Relaxed surfaces of Hf2CP (P63/mmc)

Miller indices refer to the conventional cell with roughly a = 3.4 Å, c = 12.0 Å. A slab's termination, or an adsorbate's site, needn't be the most stable one. Unless it was free, the lattice is the bulk crystal's, which may come from another functional.

A (0001) slab (4 C, 8 Hf and 4 P atoms), relaxed in RPBE:
16
Lattice="3.4438 0 0 0 5.9649 0 0 0 27.1015" pbc="T T F"
P 1.722 0.908 7.503
Hf 0 1.946 9.259
Hf 1.722 5.061 9.292
C 0 0.02 10.528
C 1.722 2.972 10.511
Hf 1.722 1.014 11.817
Hf 0 3.979 11.763
P 1.722 4.977 13.537
P 0 1.994 13.565
Hf 1.722 0.996 15.338
Hf 0 3.996 15.285
C 1.722 3.003 16.573
C 0 5.954 16.591
Hf 0 2.079 17.81
Hf 1.722 4.929 17.842
P 0 3.891 19.599

A (0001) slab with H added as an adsorbate (8 C, 1 H, 16 Hf and 8 P atoms), relaxed in RPBE with the first 18 atoms held:
33
Lattice="3.4438 5.9649 0 -3.4438 5.9649 0 0 0 27.1015" pbc="T T F"
P -1.722 6.873 6.253
P 1.722 6.873 6.253
Hf 0 1.946 8.009
Hf -1.722 5.061 8.042
Hf 1.722 5.061 8.042
Hf 0 7.911 8.009
C 0 0.02 9.278
C 0 5.985 9.278
C -1.722 8.937 9.261
C 1.722 8.937 9.261
Hf 0 3.979 10.513
Hf 0 9.943 10.513
Hf -1.722 6.979 10.567
Hf 1.722 6.979 10.567
P 0 1.994 12.315
P -1.722 4.977 12.287
P 1.722 4.977 12.287
P 0 7.959 12.315
Hf 0.002 3.988 14.077
Hf -1.716 6.965 14.079
Hf 1.728 6.968 14.068
Hf -0.018 9.938 14.055
C 1.722 2.991 15.264
C -1.719 3.001 15.354
C -3.433 5.967 15.353
C -0.01 5.965 15.382
Hf -1.798 4.934 16.55
Hf 0.04 2.018 16.558
Hf 1.737 4.981 16.564
Hf 0.012 7.971 16.564
H 1.718 6.965 17.466
P 0.046 9.976 18.395
P 1.618 2.926 18.511

A (0001) slab (8 C, 16 Hf and 8 P atoms), relaxed in RPBE with the first 18 atoms held:
32
Lattice="3.4438 5.9649 0 -3.4438 5.9649 0 0 0 27.1015" pbc="T T F"
P -1.722 6.873 6.253
P 1.722 6.873 6.253
Hf 0 1.946 8.009
Hf -1.722 5.061 8.042
Hf 1.722 5.061 8.042
Hf 0 7.911 8.009
C 0 0.02 9.278
C 0 5.985 9.278
C -1.722 8.937 9.261
C 1.722 8.937 9.261
Hf 0 3.979 10.513
Hf 0 9.943 10.513
Hf -1.722 6.979 10.567
Hf 1.722 6.979 10.567
P 0 1.994 12.315
P -1.722 4.977 12.287
P 1.722 4.977 12.287
P 0 7.959 12.315
Hf -0.008 9.946 14.034
Hf -0.008 3.997 14.063
Hf -1.715 6.952 14.065
Hf 1.728 6.969 14.101
C -1.713 8.961 15.27
C -1.724 3.005 15.365
C -3.433 5.963 15.365
C -0.011 5.965 15.406
Hf 0.086 2.045 16.532
Hf -1.8 4.933 16.526
Hf 1.74 4.929 16.544
Hf -0.034 8.001 16.543
P 0.042 9.974 18.405
P 1.598 2.909 18.516
